Relaxed structures from a DFT study of these cases:
- an O vacancy with added S near the interface of amorphous Al2O3 on amorphous In3GaZn2O8
- an O vacancy near the interface of amorphous Al2O3 on amorphous In3GaZn2O8

They can include metastable forms and reference structures, such as a clean host or a free molecule. Learned potentials proposed many of the starting structures, and made any amorphous part.

A periodic cell (Al52Ga10In30O157SZn20, charge +4), relaxed in r2SCAN:
270
Lattice="11 0 0 0 11 0 0 0 26.1985" pbc="T T T"
O 0.349 10.024 0.216
O 7.549 9.449 0.252
In 8.255 3.482 0.418
In 2.556 3.718 0.631
O 5.565 7.121 0.642
Zn 6.954 0.211 0.813
Zn 3.617 0.301 0.76
O 9.233 5.124 1.086
Ga 5.742 5.228 1.056
In 3.495 7.415 1.107
In 9.412 9.101 1.062
O 5.981 3.161 1.167
O 1.349 7.689 1.197
O 3.856 5.187 1.414
In 0.092 6.001 1.414
Zn 0.065 2.43 1.616
O 9.206 2.207 1.734
O 3.279 9.637 1.73
O 3.298 2.014 1.892
Zn 1.342 9.684 1.953
O 1.052 3.966 2.306
O 5.848 0.083 2.441
O 9.436 7.475 2.386
O 0.853 0.76 2.546
O 8.837 10.516 2.557
Zn 8.441 5.738 2.738
In 5.313 2.096 2.791
O 6.519 5.578 2.784
O 4.009 7.212 3.199
Ga 2.32 1.524 3.417
Zn 4.071 5.144 3.386
Ga 10.306 0.108 3.482
Zn 8.894 2.745 3.528
In 4.314 9.483 3.522
O 0.196 9.422 3.602
O 0.539 6.478 3.668
O 7.168 1.994 3.909
O 9.467 4.5 4.116
Ga 10.169 7.726 4.076
In 7.27 10.704 4.105
O 3.573 0.404 4.239
O 4.66 3.501 4.23
Zn 2.311 7.1 4.215
O 6.127 8.951 4.3
In 0.622 4.41 4.364
In 6.29 6.88 4.517
O 10.061 1.511 4.621
O 1.744 2.546 4.848
O 2.589 5.279 4.848
O 8.469 7.093 4.953
O 2.916 8.725 5.126
Zn 1.13 9.445 5.306
O 8.848 10.202 5.531
In 6.365 2.871 5.609
O 6.775 4.98 5.696
O 10.773 8.081 5.885
Zn 4.333 0.518 5.981
O 6.389 0.553 5.967
In 3.229 3.767 6.01
In 8.872 5.057 6.075
O 5.14 6.962 6.312
Zn 1.177 1.469 6.419
In 9.12 1.068 6.46
O 4.6 2.349 6.649
O 0.054 4.721 6.608
In 8.764 8.423 6.682
O 8.178 3.008 6.81
O 1.322 10.585 6.791
In 3.792 8.317 7
Zn 0.301 6.589 7.079
Zn 5.785 5.455 7.299
O 10.687 1.652 7.623
O 2.138 2.807 7.569
O 9.247 6.513 7.647
O 4.279 10.368 7.599
O 1.686 7.816 7.818
O 7.082 8.873 7.797
In 6.37 10.88 7.976
O 4.114 4.676 8.064
Ga 0.838 9.52 8.16
O 8.256 0.664 8.4
In 0.312 3.379 8.506
In 3.94 2.544 8.659
O 10.086 9.336 8.832
In 7.749 2.845 8.894
O 6.776 4.874 8.969
O 5.881 1.766 9.051
O 4.216 8.054 9.112
Zn 8.597 5.666 9.269
In 6.363 8.068 9.509
O 9.548 3.968 9.652
Zn 2.24 7.623 9.715
O 1.743 9.722 9.791
In 3.855 10.176 9.768
O 3.159 1.157 10.028
In 4.685 5.207 9.975
In 9.226 0.081 10.089
O 1.657 3.653 10.212
O 5.992 10.053 10.192
O 8.321 7.352 10.324
Ga 9.996 8.158 10.296
O 0.369 6.981 10.368
O 10.723 1.39 10.486
Zn 1.365 0.497 10.574
O 4.484 3.336 10.843
O 7.957 1.904 10.913
Zn 5.946 1.94 11.033
O 3.03 6.31 10.97
O 5.785 6.607 11.019
In 1.183 5.333 11.295
Ga 2.821 2.712 11.456
O 9.799 9.53 11.601
In 9.664 2.773 11.691
O 3.717 9.456 11.915
Zn 7.421 6.94 12.04
Zn 5.672 10.186 12.181
O 1.977 1.281 12.316
In 4.335 7.434 12.27
O 10.903 4.184 12.545
O 5.452 1.002 12.607
O 8.316 5.308 12.77
O 6.275 8.44 12.828
O 2.581 4.081 12.861
O 9.958 1.316 13.354
Ga 10.102 9.102 13.375
S 9.392 6.048 13.645
O 8.761 7.623 13.569
In 2.538 9.45 13.647
Ga 0.767 1.217 13.668
O 0.68 8.216 13.706
Al 1.084 4.053 13.823
O 3.379 7.516 14.029
O 5.414 3.513 14.12
Ga 5.931 1.588 14.25
Zn 3.762 4.383 14.403
O 1.231 10.744 14.599
O 7.63 2.454 14.735
In 7.061 8.772 14.699
O 1.015 2.645 14.771
O 1.263 5.419 14.828
O 6.5 10.733 14.842
O 9.352 9.864 14.901
Al 6.789 3.933 15.101
Al 0.834 7.094 15.101
In 9.11 1.075 15.313
O 7.13 5.665 15.322
O 3.205 9.466 15.683
O 4.008 5.795 15.859
O 10.275 7.314 15.936
Al 3.653 7.699 15.899
O 5.62 7.735 15.946
Al 8.725 6.367 16.036
O 5.23 1.514 16.054
O 2.968 3.557 16.241
Al 1.901 10.49 16.328
Al 5.667 5.949 16.411
O 1.973 7.138 16.413
Al 9.815 8.981 16.443
Al 6.219 0.134 16.581
Al 1.216 2.603 16.582
Al 2.198 5.258 16.571
O 8.101 8.15 16.603
O 10.376 2.062 16.69
O 5.886 4.079 16.838
O 2.125 1.131 16.881
Al 4.441 2.832 16.938
O 7.973 0.263 16.961
O 0.33 9.757 16.976
O 0.584 4.259 17.117
O 8.847 5.054 17.195
O 5.541 9.788 17.45
Al 9.834 3.568 17.474
Al 6.477 8.204 17.567
O 8.039 2.85 17.853
O 3.981 7.732 17.903
O 6.567 6.307 17.957
Al 7.302 4.446 18.058
O 2.624 10.226 18.198
O 2.534 5.303 18.348
Al 4.116 9.389 18.417
Al 7.97 1.225 18.464
O 4.194 2.158 18.51
Al 0.872 9.612 18.718
Al 2.544 1.125 18.757
O 1.408 2.554 18.788
Al 2.735 6.938 18.915
O 6.428 0.616 19.088
Al 1.148 4.374 19.082
O 10.158 3.471 19.244
O 1.363 7.993 19.193
O 10.152 9.075 19.231
O 6.841 8.469 19.274
O 0.03 5.73 19.427
O 9.361 0.873 19.461
O 0.834 0.205 19.579
Al 10.898 1.845 19.609
O 7.553 4.768 19.792
Al 7.23 6.739 19.758
Al 10.691 7.418 19.92
Al 5.088 1.57 19.984
Al 9.458 5.019 20.046
O 8.947 6.799 20.038
O 4.543 9.345 20.172
Al 6.37 9.936 20.348
Al 9.489 10.304 20.294
O 3.392 0.861 20.381
O 3.448 6.743 20.524
O 1.85 4.29 20.878
O 5.931 6.348 20.903
O 5.949 2.84 20.976
O 7.971 10.18 21.075
O 0.457 1.887 21.313
Al 4.818 7.728 21.329
O 5.6 0.368 21.368
Al 6.069 4.614 21.411
Al 0.953 0.171 21.521
Al 3.803 10.479 21.502
Al 2.933 5.487 21.641
O 0.147 7.411 21.635
O 2.092 9.816 21.555
O 9.848 4.617 21.693
O 10.425 10.35 21.754
O 6.172 8.766 21.964
Al 1.388 3.093 22.106
O 4.34 4.548 22.221
Al 6.519 1.661 22.332
Al 1.697 8.142 22.407
Al 0.115 5.749 22.583
O 3.618 8.239 22.593
O 8.178 2.261 22.713
Al 7.556 9.548 22.685
O 1.89 6.289 22.809
O 7.178 4.829 22.852
O 2.768 2.375 23.003
Al 8.807 4.053 23.014
O 3.994 10.896 23.296
O 1.014 0.385 23.445
O 0.669 4.041 23.355
Al 4.127 3.373 23.538
O 8.969 8.864 23.501
Al 10.441 9.958 23.463
O 7.02 0.056 23.575
O 5.585 2.377 23.695
O 9.82 5.852 23.821
Al 2.652 0.826 23.891
O 0.738 8.769 23.879
O 4.991 6.391 24.079
Al 4.121 7.855 24.227
Al 8.547 1.471 24.288
Al 6.54 5.73 24.265
Al 5.409 10.756 24.371
Al 9.23 7.344 24.457
O 9.832 0.286 24.592
O 9.345 3.32 24.628
O 5.363 9.05 24.827
O 7.536 7.078 24.875
Al 0.069 3.824 24.974
O 3.995 3.353 25.313
Al 0.531 0.573 25.38
O 2.797 7.99 25.363
O 2.345 0.567 25.563
Al 5.678 2.554 25.602
O 6.583 4.563 25.594
Al 1.012 8.36 25.642
O 7.455 1.751 25.674
O 5.186 0.729 25.842
O 10.261 7.719 25.833
Al 6.528 8.178 25.848
O 0.48 2.307 25.87
O 1.001 4.933 25.983

A periodic cell (Al52Ga10In30O157SZn20, charge +2), relaxed in r2SCAN:
270
Lattice="11 0 0 0 11 0 0 0 26.1985" pbc="T T T"
O 0.373 10.107 0.19
O 7.548 9.451 0.255
In 8.279 3.495 0.351
In 2.538 3.765 0.591
O 5.573 7.113 0.585
Zn 6.933 0.211 0.837
Zn 3.582 0.379 0.77
Ga 5.737 5.231 1.045
O 9.254 5.178 0.967
In 3.51 7.457 1.09
In 9.411 9.148 1.104
O 5.976 3.183 1.165
O 1.37 7.758 1.172
O 3.857 5.215 1.406
In 0.109 6.065 1.408
Zn 0.045 2.502 1.584
O 9.184 2.258 1.728
O 3.286 9.707 1.72
O 3.302 2.084 1.893
Zn 1.349 9.747 1.939
O 1.035 4.038 2.266
O 9.43 7.503 2.411
O 5.855 0.121 2.459
O 0.858 0.844 2.538
O 8.839 10.567 2.568
Zn 8.456 5.737 2.655
In 5.317 2.137 2.816
O 6.53 5.631 2.758
O 4.008 7.282 3.155
Ga 2.338 1.585 3.425
Zn 4.114 5.202 3.391
Ga 10.323 0.172 3.474
Zn 8.87 2.779 3.534
In 4.328 9.529 3.521
O 0.579 6.569 3.624
O 0.212 9.49 3.585
O 7.158 2.014 3.947
O 9.434 4.559 4.01
Ga 10.18 7.772 4.107
O 3.606 0.471 4.242
O 4.69 3.555 4.239
Zn 2.348 7.168 4.235
In 7.276 10.745 4.155
In 0.635 4.496 4.309
O 6.155 8.982 4.267
In 6.39 6.927 4.538
O 10.028 1.54 4.63
O 1.759 2.624 4.83
O 2.65 5.342 4.817
O 8.52 7.177 5.021
O 2.987 8.781 5.143
Zn 1.197 9.513 5.28
In 6.345 2.922 5.646
O 8.827 10.211 5.586
O 6.831 5.032 5.692
O 10.842 8.166 5.879
Zn 4.322 0.574 6.027
O 6.397 0.594 6.029
In 8.941 5.091 6.035
In 3.18 3.861 6.073
O 0.08 4.867 6.334
O 5.197 7.018 6.303
Zn 1.167 1.577 6.395
In 9.081 1.082 6.485
O 4.551 2.42 6.662
O 8.172 3.026 6.806
In 8.854 8.477 6.822
O 1.395 10.675 6.752
Zn 0.407 6.629 7.012
In 3.899 8.376 7.053
Zn 5.826 5.513 7.3
O 10.676 1.684 7.564
O 2.086 2.88 7.621
O 9.363 6.524 7.642
O 4.312 10.412 7.626
O 1.817 7.857 7.776
O 7.16 8.896 7.996
In 6.403 10.903 8.05
O 4.169 4.758 8.112
Ga 0.927 9.564 8.101
O 8.311 0.677 8.488
In 3.906 2.645 8.71
O 10.174 9.289 8.705
In 7.757 2.851 8.902
In 0.327 3.021 8.921
O 6.848 4.885 8.928
O 5.876 1.832 9.017
Zn 8.661 5.676 9.211
O 4.345 8.17 9.232
O 9.506 3.947 9.693
Zn 2.382 7.651 9.686
O 1.779 9.779 9.751
In 3.898 10.247 9.833
In 6.548 8.265 9.851
In 4.918 5.217 10.03
O 3.17 1.206 10.066
O 1.838 3.634 10.238
Ga 10.155 8.175 10.207
In 9.205 0.206 10.295
O 6.003 10.282 10.311
O 0.567 7.04 10.358
O 8.519 7.303 10.36
O 10.763 1.524 10.463
Zn 1.358 0.479 10.625
O 4.549 3.362 10.873
O 7.926 1.848 10.97
Zn 5.938 1.866 11.018
O 3.229 6.327 10.955
O 6.034 6.603 11.1
In 1.393 5.356 11.27
O 9.928 9.529 11.542
Ga 2.91 2.665 11.553
In 9.365 3.118 11.864
Zn 7.877 6.431 12.037
O 3.607 9.511 11.973
In 4.489 7.57 12.163
O 1.91 1.271 12.332
O 10.936 4.434 12.411
O 7.858 4.577 12.444
O 4.998 1.262 12.639
Zn 5.499 10.44 12.574
O 6.185 8.684 12.683
O 2.526 4.092 12.866
O 9.87 1.323 13.207
Ga 9.956 8.782 13.275
O 8.64 7.496 13.482
Ga 0.651 1.132 13.639
In 2.385 9.256 13.608
O 0.625 7.994 13.676
Al 0.935 4.033 13.819
O 3.488 7.276 13.948
O 5.388 4.061 14.035
Zn 3.75 5.13 14.007
Ga 5.474 2.186 14.13
Al 7.241 4.224 14.062
O 7.297 2.423 14.216
In 7.109 8.546 14.519
O 6.587 10.599 14.626
O 1.167 10.655 14.557
O 1.085 2.549 14.723
In 8.578 0.893 14.834
S 9.614 4.026 14.806
O 9.38 9.777 14.783
O 1.429 5.304 14.903
Al 0.8 6.934 15.116
O 7.207 5.625 15.285
O 3.163 9.407 15.585
O 5.1 1.56 15.881
O 9.553 2.722 15.891
O 4.045 5.798 15.935
O 10.236 7.155 15.883
Al 3.71 7.678 15.903
O 5.647 7.681 15.886
Al 8.731 6.209 16.114
Al 6.089 0.095 16.258
Al 9.798 8.878 16.295
Al 1.815 10.416 16.273
Al 1.448 2.666 16.45
O 2.996 3.521 16.391
Al 5.747 5.789 16.381
O 1.994 7.136 16.362
Al 2.406 5.271 16.539
O 8.13 8.134 16.585
O 7.785 0.384 16.791
O 1.805 1.056 16.935
Al 4.496 2.835 17.012
O 0.277 9.634 16.955
O 0.466 3.965 17.185
O 5.718 4.114 17.201
O 5.497 9.825 17.323
Al 9.688 3.572 17.51
O 8.775 5.11 17.499
Al 6.499 8.217 17.475
O 6.57 6.363 17.942
O 3.956 7.753 17.883
O 7.984 2.806 17.99
Al 7.202 4.375 18.162
O 2.595 10.193 18.152
O 2.435 5.308 18.324
Al 7.875 1.136 18.402
Al 4.129 9.41 18.382
O 4.158 1.914 18.454
Al 0.821 9.558 18.702
Al 2.46 1.043 18.797
Al 2.718 6.939 18.89
O 1.431 2.508 18.986
Al 1.09 4.313 19.063
O 6.427 0.513 19.194
O 1.327 7.947 19.18
O 6.828 8.526 19.208
O 9.358 0.789 19.324
O 10.097 3.397 19.287
O 10.144 9.031 19.29
O 10.968 5.674 19.42
O 0.811 0.149 19.603
Al 10.874 1.812 19.666
Al 7.193 6.787 19.694
O 7.461 4.728 19.892
Al 10.658 7.37 19.922
Al 5.025 1.469 19.992
Al 9.392 5.001 20.049
O 8.897 6.779 20.053
O 4.531 9.334 20.149
Al 6.374 9.94 20.338
Al 9.479 10.284 20.295
O 3.334 0.787 20.436
O 3.431 6.743 20.499
O 5.869 2.795 20.94
O 1.811 4.315 20.889
O 5.909 6.369 20.856
O 7.968 10.19 21.098
Al 6.079 4.614 21.319
Al 4.814 7.729 21.287
O 5.545 0.316 21.43
O 0.399 1.854 21.376
Al 0.946 0.144 21.54
Al 2.933 5.485 21.619
O 0.142 7.357 21.632
O 2.045 9.765 21.568
Al 3.771 10.389 21.556
O 9.775 4.646 21.736
O 10.401 10.355 21.772
O 6.186 8.743 21.936
Al 1.384 3.08 22.089
O 4.344 4.547 22.18
Al 6.44 1.651 22.285
Al 1.678 8.121 22.407
Al 0.15 5.727 22.589
O 3.647 8.296 22.559
O 8.126 2.16 22.651
Al 7.557 9.513 22.686
O 7.147 4.779 22.812
O 1.938 6.31 22.81
Al 8.706 3.884 22.912
O 2.776 2.373 22.971
O 0.696 4.049 23.328
O 3.954 10.875 23.354
O 1.016 0.367 23.471
Al 4.128 3.383 23.506
O 8.977 8.843 23.508
Al 10.441 9.958 23.48
O 7.034 0.02 23.618
O 5.571 2.356 23.683
Al 2.64 0.863 23.911
O 0.725 8.754 23.875
O 10.073 5.892 23.991
O 5.014 6.413 24.016
Al 8.422 1.335 24.246
Al 6.547 5.713 24.226
Al 4.142 7.873 24.195
Al 5.396 10.758 24.392
O 9.271 3.382 24.544
Al 9.291 7.342 24.495
O 9.804 0.292 24.577
O 7.575 7.044 24.845
O 5.403 9.044 24.799
Al 10.964 4.038 24.919
O 3.997 3.387 25.281
O 2.824 8.049 25.337
Al 0.486 0.686 25.37
O 2.307 0.758 25.592
Al 5.668 2.581 25.604
O 6.56 4.547 25.558
Al 1.026 8.421 25.643
O 7.434 1.749 25.667
O 5.168 0.745 25.848
O 0.359 2.433 25.821
Al 6.565 8.163 25.818
O 10.258 7.811 25.883
O 1.029 5.02 25.962

A periodic cell (Al52Ga10In30O157SZn20), relaxed in r2SCAN:
270
Lattice="11 0 0 0 11 0 0 0 26.1985" pbc="T T T"
O 7.535 9.481 0.243
O 0.323 10.073 0.203
In 8.23 3.526 0.396
In 2.547 3.762 0.632
O 5.538 7.171 0.616
Zn 6.929 0.243 0.809
Zn 3.584 0.352 0.764
O 9.216 5.191 1.004
Ga 5.725 5.282 1.043
O 5.968 3.199 1.149
In 3.463 7.465 1.099
In 9.39 9.113 1.077
O 1.311 7.741 1.153
O 3.848 5.229 1.412
In 0.082 6.039 1.409
Zn 0.041 2.44 1.617
O 9.174 2.25 1.71
O 3.266 9.687 1.73
O 3.287 2.051 1.898
Zn 1.331 9.721 1.95
O 1.03 4.001 2.256
O 5.847 0.118 2.429
O 9.441 7.498 2.408
O 0.858 0.806 2.549
O 8.848 10.528 2.568
Zn 8.455 5.734 2.714
In 5.325 2.128 2.794
O 6.52 5.644 2.751
O 3.938 7.278 3.159
Zn 4.128 5.203 3.414
Ga 10.324 0.109 3.494
Ga 2.336 1.555 3.455
Zn 8.866 2.741 3.535
O 0.573 6.531 3.612
O 0.239 9.454 3.622
In 4.292 9.478 3.554
O 7.156 1.981 3.936
O 9.439 4.518 4.011
Ga 10.191 7.747 4.12
In 7.269 10.712 4.149
O 4.707 3.538 4.202
O 6.156 8.937 4.204
O 3.559 0.399 4.258
In 0.65 4.457 4.306
Zn 2.318 7.142 4.288
O 10.036 1.508 4.603
In 6.422 6.902 4.568
O 2.662 5.308 4.822
O 1.766 2.598 4.86
O 8.542 7.145 5.015
O 2.956 8.746 5.206
Zn 1.183 9.505 5.359
In 6.318 2.892 5.628
O 8.836 10.171 5.584
O 6.855 5.009 5.675
O 10.848 8.117 5.897
Zn 4.31 0.525 6.036
O 6.346 0.502 5.98
In 8.963 5 6.064
In 3.152 3.894 6.175
O 0.113 4.862 6.295
O 5.17 6.955 6.271
In 9.159 1.05 6.478
Zn 1.165 1.61 6.491
O 4.525 2.389 6.614
O 8.131 2.963 6.748
O 1.169 10.679 6.84
In 8.878 8.419 6.856
Zn 0.398 6.583 7.054
In 3.901 8.29 7.109
Zn 5.868 5.492 7.309
O 10.61 2.02 7.492
O 4.294 10.333 7.605
O 2.125 2.838 7.7
O 9.369 6.438 7.655
O 1.804 7.78 7.829
O 7.173 8.763 8.013
In 6.432 10.785 7.999
O 4.188 4.725 8.072
Ga 0.929 9.48 8.185
O 8.362 0.572 8.396
In 3.98 2.571 8.704
O 10.181 9.165 8.783
O 5.947 1.74 8.909
In 7.796 2.781 8.86
O 6.851 4.835 8.905
In 0.379 3.003 9.101
O 4.375 8.074 9.236
Zn 8.664 5.605 9.257
O 9.452 3.855 9.721
Zn 2.343 7.533 9.764
O 1.822 9.657 9.8
In 6.58 8.202 9.947
In 3.951 10.141 9.854
O 3.246 1.107 10.019
In 4.898 5.172 10.04
In 9.253 0.082 10.194
O 6.07 10.252 10.194
O 1.917 3.693 10.308
Ga 10.183 8.067 10.331
O 10.857 1.324 10.359
O 8.534 7.206 10.421
O 0.573 6.921 10.537
Zn 1.472 0.396 10.657
O 4.652 3.245 10.748
Zn 5.97 1.64 10.921
O 7.961 1.683 10.905
O 3.253 6.289 10.996
O 6.038 6.503 11.142
Ga 3.008 2.665 11.55
O 9.86 9.517 11.53
In 1.485 5.309 11.671
In 9.212 2.976 11.932
O 3.689 9.507 11.975
Zn 7.889 6.38 12.138
O 2.081 1.208 12.318
O 10.955 3.949 12.289
In 4.485 7.475 12.253
O 5.19 1.213 12.647
O 7.844 4.518 12.555
O 6.241 8.606 12.59
Zn 5.466 10.347 12.739
O 2.787 3.985 12.847
O 10.013 1.406 13.326
Ga 9.887 8.969 13.321
O 8.651 7.579 13.505
Ga 0.832 1.327 13.616
In 2.436 9.415 13.637
O 0.585 8.342 13.705
O 1.086 5.692 13.895
Al 0.4 4.119 13.955
O 3.449 7.533 13.988
Ga 5.777 1.994 14.177
O 5.551 3.849 14.219
Al 7.337 4.194 14.233
O 7.58 2.344 14.36
Zn 3.733 4.462 14.367
In 7.042 8.486 14.526
O 1.277 10.858 14.593
O 1.1 2.751 14.749
O 6.275 10.419 14.663
O 9.347 9.928 14.847
Al 0.72 7.034 14.915
S 9.52 4.368 15.079
In 9.111 1.149 15.233
O 7.176 5.694 15.37
O 3.063 9.368 15.72
Al 3.614 7.625 15.842
O 5.205 1.545 15.931
O 4.011 5.761 15.893
O 10.242 7.292 15.872
O 5.589 7.687 15.941
Al 8.762 6.3 16.181
O 1.899 6.872 16.194
Al 6.113 0.047 16.281
O 3.01 3.529 16.309
Al 9.787 8.973 16.303
Al 1.826 10.501 16.284
Al 5.7 5.833 16.419
Al 1.244 2.611 16.555
O 8.117 8.185 16.615
Al 2.366 5.194 16.723
O 7.808 0.358 16.785
O 10.426 2.012 16.765
O 2.103 1.116 16.883
Al 4.517 2.847 16.968
O 0.278 9.741 16.955
O 0.69 4.311 17.069
O 5.7 4.163 17.24
Al 9.771 3.631 17.326
O 5.497 9.83 17.398
Al 6.497 8.244 17.492
O 8.828 5.242 17.657
O 8.024 2.887 17.788
O 3.836 7.745 17.867
O 6.537 6.411 17.984
Al 7.227 4.434 18.136
O 2.581 10.241 18.235
Al 7.896 1.233 18.331
Al 4.077 9.397 18.35
O 4.195 2.019 18.468
O 2.549 5.319 18.472
Al 2.533 1.122 18.724
Al 0.815 9.629 18.685
O 1.43 2.575 18.789
Al 2.686 6.978 18.967
O 10.183 3.515 19.146
Al 1.083 4.385 19.066
O 6.452 0.621 19.164
O 1.302 8.013 19.174
O 6.817 8.564 19.234
O 10.119 9.109 19.27
O 9.298 0.897 19.359
O 0.019 5.78 19.439
O 0.766 0.223 19.547
Al 10.858 1.868 19.487
Al 7.174 6.825 19.705
O 7.439 4.75 19.887
Al 9.4 5.061 19.902
Al 10.628 7.456 19.912
Al 5.052 1.56 19.981
O 8.885 6.831 20.043
O 4.512 9.378 20.141
Al 6.354 10.017 20.286
Al 9.445 10.373 20.263
O 3.318 0.897 20.419
O 3.395 6.815 20.569
O 1.802 4.334 20.894
O 5.892 6.423 20.882
O 5.874 2.853 20.977
O 7.94 10.235 21.074
O 0.401 1.926 21.246
Al 6.098 4.66 21.318
Al 4.793 7.793 21.313
Al 0.921 0.217 21.447
O 5.54 0.383 21.388
O 2.037 9.842 21.542
Al 3.759 10.493 21.491
O 9.794 4.662 21.603
Al 2.903 5.516 21.644
O 0.107 7.456 21.626
O 10.381 10.427 21.734
O 6.138 8.809 21.976
Al 1.327 3.113 22.073
O 4.324 4.597 22.206
Al 6.475 1.698 22.305
Al 1.659 8.175 22.388
Al 0.065 5.773 22.505
O 3.587 8.311 22.59
O 8.136 2.301 22.682
Al 7.522 9.596 22.663
O 7.143 4.866 22.827
O 1.845 6.324 22.803
O 2.72 2.431 22.999
Al 8.783 4.105 22.953
O 0.59 4.06 23.319
O 3.943 10.933 23.3
O 0.974 0.439 23.427
Al 10.416 10.021 23.43
Al 4.104 3.412 23.506
O 8.943 8.918 23.479
O 6.992 0.1 23.571
O 5.548 2.397 23.688
O 9.778 5.897 23.761
Al 2.608 0.877 23.874
O 0.706 8.824 23.861
O 4.958 6.45 24.075
Al 6.505 5.771 24.23
Al 4.097 7.92 24.214
Al 8.508 1.52 24.259
Al 9.204 7.389 24.416
Al 5.373 10.812 24.352
O 9.795 0.336 24.572
O 9.3 3.37 24.591
O 7.507 7.123 24.84
O 5.339 9.109 24.823
Al 0.029 3.866 24.954
O 3.971 3.4 25.291
O 2.772 8.052 25.348
Al 0.492 0.62 25.363
O 2.311 0.632 25.553
Al 5.649 2.594 25.591
O 6.55 4.614 25.572
Al 0.977 8.415 25.62
O 7.425 1.793 25.654
O 5.154 0.773 25.834
O 10.223 7.769 25.801
Al 6.506 8.221 25.825
O 0.421 2.347 25.854
O 0.985 4.969 25.953
